Relaxed point defects in Ca2Bi10O17 (P1)

Each is one defect in a periodic cell, named by the atoms that it adds and removes. Nearby atoms may have rearranged, and its site needn't be the most stable one. Unless it was free, the lattice is the bulk crystal's, which may come from another functional.

Y in place of one Ca atom (Bi30Ca5O51Y, charge +1), loosely relaxed in r2SCAN+rVV10:
87
Lattice="9.9387 -5.7323 0.0359 2.6746 6.1172 9.3609 0.6345 -8.1273 9.5864" pbc="T T T"
O 7.33 -4.454 0.666
O 1.599 -1.239 0.885
O 9.749 -5.064 2.224
Bi 7.584 -4.278 2.755
O 5.826 -2.98 2.751
Bi 3.661 -4.169 3.004
Bi 1.576 -1.027 3.021
Bi 5.411 -0.994 3.161
O 3.52 -1.694 3.763
O 6.331 -1.349 5.992
Bi 2.931 0.584 6.033
Bi 8.163 -2.446 6.094
O 8.992 -8.009 6.174
Bi 5.52 -6.065 6.156
Bi 0.88 -3.371 6.169
O 8.65 -0.227 6.234
O 1.382 -1.152 6.302
O 6.496 -3.999 6.433
O 3.853 2.659 6.403
Bi 2.038 3.962 6.511
Bi 4.689 -2.612 6.637
Bi 6.85 0.878 6.637
Bi 9.506 -5.785 6.721
Bi 7.332 -9.295 6.753
Bi 2.163 -6.708 6.77
O 11.209 -4.257 7.102
O 3.858 -5.248 7.256
O 4.095 -0.421 7.411
O 6.703 -7.09 7.503
O 1.348 -3.541 8.222
O 8.612 -2.641 8.157
O 2.429 3.9 8.547
O 5.151 -2.776 8.642
O 6.723 0.608 8.674
O 7.743 -9.455 8.77
O 1.85 -7.027 8.788
O 9.345 -5.966 8.763
Bi 4.541 2.905 9.335
Ca 3.515 -4.227 9.427
Ca 10.792 -3.393 9.35
Bi 9.842 -10.393 9.514
Bi 7.201 -3.763 9.458
Y 12.152 0.206 9.512
Ca 6.15 -10.961 9.559
Ca 7.554 -7.332 9.648
Ca 4.905 -0.683 9.58
Bi 8.625 -0.288 9.657
Bi 3.971 -7.766 9.836
Bi 11.283 -6.883 9.796
O 5.156 -5.802 10.238
O 2.545 0.856 10.154
O 7.003 -1.791 10.349
O 9.648 -8.432 10.439
O 6.357 2.773 10.504
O 10.594 -1.248 10.609
O 5.783 -8.769 10.687
O 1.769 -4.853 10.657
O 9.05 -3.851 10.655
O 3.216 -2.156 10.671
O 5.135 0.156 11.738
O 8.039 0.265 11.72
O 7.745 -6.502 11.81
O 3.359 -7.352 11.904
O 10.652 -6.394 11.868
O 6.689 -3.897 12.147
O 4.082 2.753 12.098
O 9.36 -10.577 12.232
Bi 2.953 0.915 12.218
Bi 5.582 -5.737 12.304
Bi 1.649 -5.627 12.526
Bi 8.948 -4.71 12.497
Bi 6.872 -1.534 12.459
Bi 9.496 -8.206 12.551
O 3.796 -4.48 12.624
O 11.116 -3.56 12.598
Bi 10.717 -1.54 12.706
Bi 3.395 -2.452 12.751
O 11.421 -8.899 13.312
O 8.796 -2.189 13.257
O 4.3 -2.817 15.549
Bi 10.85 -6.599 15.629
Bi 6.152 -3.902 15.604
O 6.641 -1.712 15.792
O 11.846 -4.551 15.992
O 9.182 -5.745 16.651
O 11.89 -7.684 17.054
O 6.609 -4.12 17.655

Y in place of one Ca atom (Bi30Ca5O51Y, charge -1), loosely relaxed in r2SCAN+rVV10:
87
Lattice="9.9387 -5.7323 0.0359 2.6746 6.1172 9.3609 0.6345 -8.1273 9.5864" pbc="T T T"
O 7.396 -4.545 0.662
O 1.51 -1.318 0.911
O 9.781 -5.049 2.227
O 5.847 -3.015 2.482
Bi 7.628 -4.241 2.751
Bi 3.641 -4.224 3.043
Bi 1.36 -1.23 3.109
O 1.504 -3.452 3.205
Bi 5.533 -1.091 3.238
O 3.801 -1.801 4.116
Bi 2.923 0.487 5.975
Bi 5.516 -6.11 6.107
Bi 8.113 -2.445 6.109
O 1.33 -1.152 6.126
Bi 0.859 -3.407 6.21
O 6.306 -1.336 6.196
O 8.633 -0.206 6.162
O 8.985 -8.031 6.285
O 6.441 -4.014 6.272
O 3.844 2.652 6.343
Bi 2.016 3.933 6.442
Bi 4.629 -2.639 6.647
O 9.157 -10.689 6.713
Bi 9.468 -5.788 6.691
Bi 6.872 0.906 6.678
Bi 7.311 -9.317 6.807
O 11.205 -4.309 7.052
O 3.849 -5.282 7.235
O 6.692 -7.08 7.492
O 3.952 -0.489 7.491
O 8.634 -2.708 8.129
O 1.378 -3.49 8.266
O 2.43 3.873 8.482
O 9.344 -5.966 8.734
O 5.201 -2.846 8.657
O 6.749 0.674 8.722
O 7.646 -9.468 8.847
O 1.816 -7.055 8.771
Bi 4.505 2.888 9.238
Ca 10.78 -3.392 9.316
Ca 3.56 -4.257 9.441
Bi 7.206 -3.82 9.521
Y 12.151 0.171 9.515
Ca 6.099 -11.02 9.648
Bi 9.845 -10.364 9.59
Ca 4.978 -0.723 9.578
Ca 7.531 -7.317 9.658
Bi 11.331 -6.866 9.742
Bi 8.692 -0.345 9.707
Bi 3.933 -7.798 9.88
O 5.261 -5.856 10.153
O 2.559 1.013 10.2
O 9.704 -8.353 10.391
O 7.032 -1.824 10.351
O 1.788 -4.837 10.646
O 3.23 -2.145 10.622
O 10.639 -1.268 10.608
O 6.213 2.845 10.584
O 9.095 -3.839 10.677
O 5.702 -8.729 10.805
O 5.078 0.201 11.7
O 8.085 0.188 11.726
O 3.378 -7.13 11.821
O 7.776 -6.546 11.82
O 10.774 -6.385 11.817
O 6.664 -3.946 12
O 9.321 -10.499 12.087
Bi 5.606 -5.828 12.246
Bi 2.896 0.887 12.268
Bi 9.554 -8.119 12.518
Bi 1.774 -5.706 12.487
O 3.846 -4.467 12.52
Bi 6.916 -1.629 12.487
Bi 8.986 -4.567 12.584
Bi 3.445 -2.441 12.717
O 11.102 -3.539 12.765
Bi 10.951 -1.41 12.753
O 8.665 -2.451 13.341
O 11.487 -8.829 13.359
Bi 6.116 -3.923 15.542
O 4.265 -2.833 15.472
Bi 10.859 -6.622 15.633
O 6.618 -1.752 15.796
Bi 4.841 -0.612 16.132
O 9.198 -5.759 16.671
O 11.869 -7.76 17.035
O 6.597 -4.174 17.588

Y in place of one Ca atom (Bi30Ca5O51Y, charge +1), relaxed in HSE06:
87
Lattice="9.9387 -5.7323 0.0359 2.6746 6.1172 9.3609 0.6345 -8.1273 9.5864" pbc="T T T"
O 7.308 -4.456 0.682
O 1.602 -1.248 0.894
O 9.745 -5.05 2.207
Bi 7.595 -4.262 2.75
O 5.849 -2.952 2.725
Bi 3.641 -4.186 2.976
Bi 1.595 -1.027 3.012
Bi 5.408 -0.985 3.145
O 3.525 -1.682 3.714
O 6.33 -1.349 6.038
Bi 8.139 -2.447 6.112
Bi 2.923 0.581 6.052
O 8.984 -8.005 6.22
Bi 5.511 -6.064 6.184
Bi 0.851 -3.366 6.183
O 8.652 -0.236 6.215
O 1.37 -1.157 6.274
O 6.473 -3.995 6.427
O 3.832 2.66 6.398
Bi 2.049 3.966 6.519
Bi 6.884 0.866 6.646
Bi 9.528 -5.789 6.727
Bi 4.7 -2.604 6.653
Bi 7.342 -9.288 6.769
Bi 2.179 -6.728 6.784
O 11.214 -4.275 7.119
O 3.854 -5.276 7.276
O 4.063 -0.425 7.428
O 6.67 -7.094 7.523
O 1.328 -3.55 8.212
O 8.593 -2.658 8.151
O 2.426 3.908 8.545
O 5.147 -2.776 8.644
O 9.363 -5.998 8.748
O 6.742 0.571 8.66
O 7.744 -9.451 8.772
O 1.852 -7.063 8.776
Bi 4.555 2.93 9.333
Ca 3.522 -4.218 9.436
Ca 10.8 -3.383 9.36
Bi 9.857 -10.379 9.515
Bi 7.21 -3.747 9.462
Y 12.161 0.209 9.508
Ca 6.168 -10.951 9.576
Ca 7.572 -7.329 9.642
Ca 4.92 -0.684 9.573
Bi 8.631 -0.274 9.676
Bi 11.287 -6.862 9.817
Bi 3.968 -7.741 9.858
O 2.526 0.858 10.177
O 5.132 -5.802 10.261
O 9.667 -8.442 10.447
O 7.022 -1.801 10.362
O 6.363 2.745 10.479
O 1.776 -4.878 10.634
O 9.051 -3.88 10.634
O 10.595 -1.241 10.612
O 5.768 -8.752 10.691
O 3.208 -2.148 10.679
O 5.129 0.168 11.726
O 8.018 0.261 11.711
O 7.744 -6.484 11.799
O 3.338 -7.355 11.899
O 10.633 -6.401 11.863
O 4.1 2.746 12.116
O 9.379 -10.587 12.235
O 6.709 -3.902 12.162
Bi 2.959 0.939 12.222
Bi 5.591 -5.713 12.305
Bi 9.519 -8.209 12.544
Bi 1.64 -5.642 12.495
Bi 8.939 -4.722 12.474
Bi 6.894 -1.532 12.457
O 3.814 -4.46 12.608
O 11.133 -3.539 12.578
Bi 3.39 -2.452 12.737
Bi 10.721 -1.535 12.686
O 8.807 -2.175 13.207
O 11.426 -8.896 13.265
Bi 6.125 -3.896 15.616
O 4.292 -2.823 15.576
Bi 10.851 -6.599 15.658
O 6.628 -1.721 15.765
O 11.823 -4.544 15.985
O 9.188 -5.765 16.668
O 11.881 -7.677 17.071
O 6.585 -4.121 17.645

Y in place of one Ca atom (Bi30Ca5O51Y, charge -1), relaxed in HSE06:
87
Lattice="9.9387 -5.7323 0.0359 2.6746 6.1172 9.3609 0.6345 -8.1273 9.5864" pbc="T T T"
O 7.383 -4.549 0.678
O 1.508 -1.319 0.928
O 9.786 -5.037 2.219
O 5.87 -2.999 2.485
Bi 7.649 -4.21 2.74
Bi 3.624 -4.223 3.008
Bi 1.34 -1.232 3.107
Bi 5.501 -1.102 3.234
O 3.794 -1.826 4.088
Bi 2.907 0.477 5.997
Bi 5.506 -6.103 6.132
Bi 8.11 -2.453 6.125
O 1.322 -1.161 6.144
Bi 0.838 -3.412 6.232
O 6.316 -1.352 6.184
O 8.639 -0.228 6.183
O 8.985 -8.031 6.325
O 6.438 -4.026 6.285
O 3.823 2.653 6.323
Bi 2.035 3.934 6.452
Bi 9.485 -5.799 6.706
Bi 4.656 -2.636 6.655
Bi 6.899 0.888 6.682
Bi 7.323 -9.306 6.821
Bi 2.175 -6.744 6.786
O 11.203 -4.321 7.055
O 3.849 -5.301 7.249
O 6.674 -7.081 7.496
O 3.956 -0.495 7.48
O 8.619 -2.72 8.125
O 1.354 -3.508 8.258
O 2.429 3.882 8.478
O 9.355 -5.994 8.727
O 5.204 -2.84 8.654
O 6.767 0.625 8.7
O 7.646 -9.461 8.844
O 1.822 -7.078 8.769
Ca 10.784 -3.376 9.312
Bi 4.515 2.915 9.26
Ca 3.568 -4.24 9.437
Bi 7.222 -3.799 9.533
Y 12.159 0.172 9.513
Bi 9.862 -10.352 9.625
Ca 4.985 -0.725 9.569
Ca 6.124 -11.004 9.659
Ca 7.542 -7.315 9.653
Bi 8.695 -0.329 9.742
Bi 11.326 -6.841 9.776
Bi 3.944 -7.771 9.918
O 5.241 -5.859 10.166
O 2.511 0.995 10.208
O 9.715 -8.356 10.413
O 7.043 -1.829 10.366
O 6.24 2.812 10.544
O 1.807 -4.86 10.627
O 3.222 -2.14 10.63
O 10.646 -1.255 10.61
O 9.101 -3.863 10.654
O 5.683 -8.725 10.819
O 5.058 0.223 11.675
O 8.069 0.176 11.737
O 3.38 -7.129 11.835
O 7.766 -6.535 11.808
O 10.76 -6.391 11.831
O 6.68 -3.946 11.995
O 9.338 -10.5 12.053
Bi 5.634 -5.804 12.235
Bi 2.896 0.913 12.253
Bi 9.557 -8.111 12.52
Bi 1.801 -5.719 12.463
O 3.861 -4.448 12.522
Bi 6.924 -1.625 12.484
O 4.174 2.676 12.488
Bi 8.987 -4.548 12.564
O 11.107 -3.512 12.738
Bi 3.424 -2.443 12.704
Bi 10.948 -1.404 12.737
O 11.477 -8.823 13.317
O 8.653 -2.456 13.29
O 4.262 -2.835 15.502
Bi 6.094 -3.922 15.557
Bi 10.857 -6.618 15.657
O 6.604 -1.762 15.794
O 11.808 -4.567 16.044
O 9.199 -5.776 16.681
O 11.873 -7.731 17.047
O 6.561 -4.182 17.584

Y in place of one Ca atom (Bi30Ca5O51Y, atomic moments summing to 0.7 μB), relaxed in HSE06:
87
Lattice="9.9387 -5.7323 0.0359 2.6746 6.1172 9.3609 0.6345 -8.1273 9.5864" pbc="T T T"
O 7.229 -4.403 0.697
O 1.637 -1.212 0.901
O 9.747 -5.025 2.167
Bi 7.554 -4.254 2.763
Bi 3.572 -4.177 3.027
O 5.81 -2.971 2.951
Bi 1.481 -0.862 3.106
Bi 5.326 -0.985 3.194
O 3.432 -1.676 3.729
Bi 2.929 0.528 6.012
Bi 8.152 -2.468 6.101
O 6.346 -1.372 6.06
O 8.996 -8.015 6.179
Bi 5.536 -6.065 6.164
Bi 0.86 -3.385 6.169
O 8.656 -0.248 6.203
O 3.841 2.656 6.341
O 6.508 -4.02 6.45
O 1.395 -1.204 6.367
Bi 2.072 3.927 6.511
Bi 6.878 0.847 6.631
Bi 7.347 -9.294 6.728
Bi 9.562 -5.791 6.713
Bi 4.704 -2.618 6.658
Bi 2.202 -6.73 6.767
O 11.247 -4.293 7.118
O 3.873 -5.284 7.258
O 4.061 -0.507 7.427
O 6.687 -7.105 7.497
O 8.623 -2.68 8.132
O 1.327 -3.612 8.198
O 2.447 3.882 8.536
O 5.157 -2.81 8.648
O 7.728 -9.462 8.736
O 9.365 -6.001 8.741
O 6.739 0.583 8.651
O 1.879 -7.055 8.765
Ca 3.529 -4.252 9.427
Bi 7.225 -3.757 9.446
Ca 10.814 -3.399 9.353
Bi 4.575 2.943 9.421
Ca 6.138 -10.957 9.511
Bi 9.849 -10.404 9.52
Y 12.203 0.182 9.496
Ca 7.559 -7.345 9.63
Ca 4.935 -0.709 9.569
Bi 8.644 -0.255 9.686
Bi 11.287 -6.885 9.783
Bi 3.957 -7.788 9.859
O 2.53 0.811 10.15
O 5.165 -5.807 10.239
O 9.643 -8.457 10.423
O 7.04 -1.81 10.352
O 6.406 2.731 10.521
O 1.763 -4.853 10.624
O 9.061 -3.881 10.622
O 10.609 -1.222 10.579
O 5.766 -8.798 10.716
O 3.214 -2.162 10.668
O 5.152 0.106 11.736
O 8.049 0.253 11.715
O 7.753 -6.494 11.787
O 10.614 -6.412 11.818
O 3.33 -7.31 11.866
O 4.107 2.655 12.085
O 9.346 -10.578 12.221
O 6.717 -3.91 12.164
Bi 2.956 0.877 12.204
Bi 5.6 -5.725 12.285
Bi 9.497 -8.201 12.519
Bi 1.631 -5.612 12.501
Bi 8.957 -4.707 12.467
O 11.148 -3.573 12.533
Bi 6.94 -1.534 12.455
O 3.812 -4.475 12.605
Bi 3.41 -2.459 12.723
Bi 10.813 -1.541 12.654
O 11.43 -8.873 13.248
O 8.87 -2.198 13.173
Bi 10.858 -6.626 15.649
Bi 6.132 -3.92 15.622
O 4.304 -2.829 15.601
O 6.644 -1.731 15.755
O 11.818 -4.553 15.943
O 9.183 -5.772 16.628
O 11.874 -7.671 17.095
O 6.604 -4.162 17.651
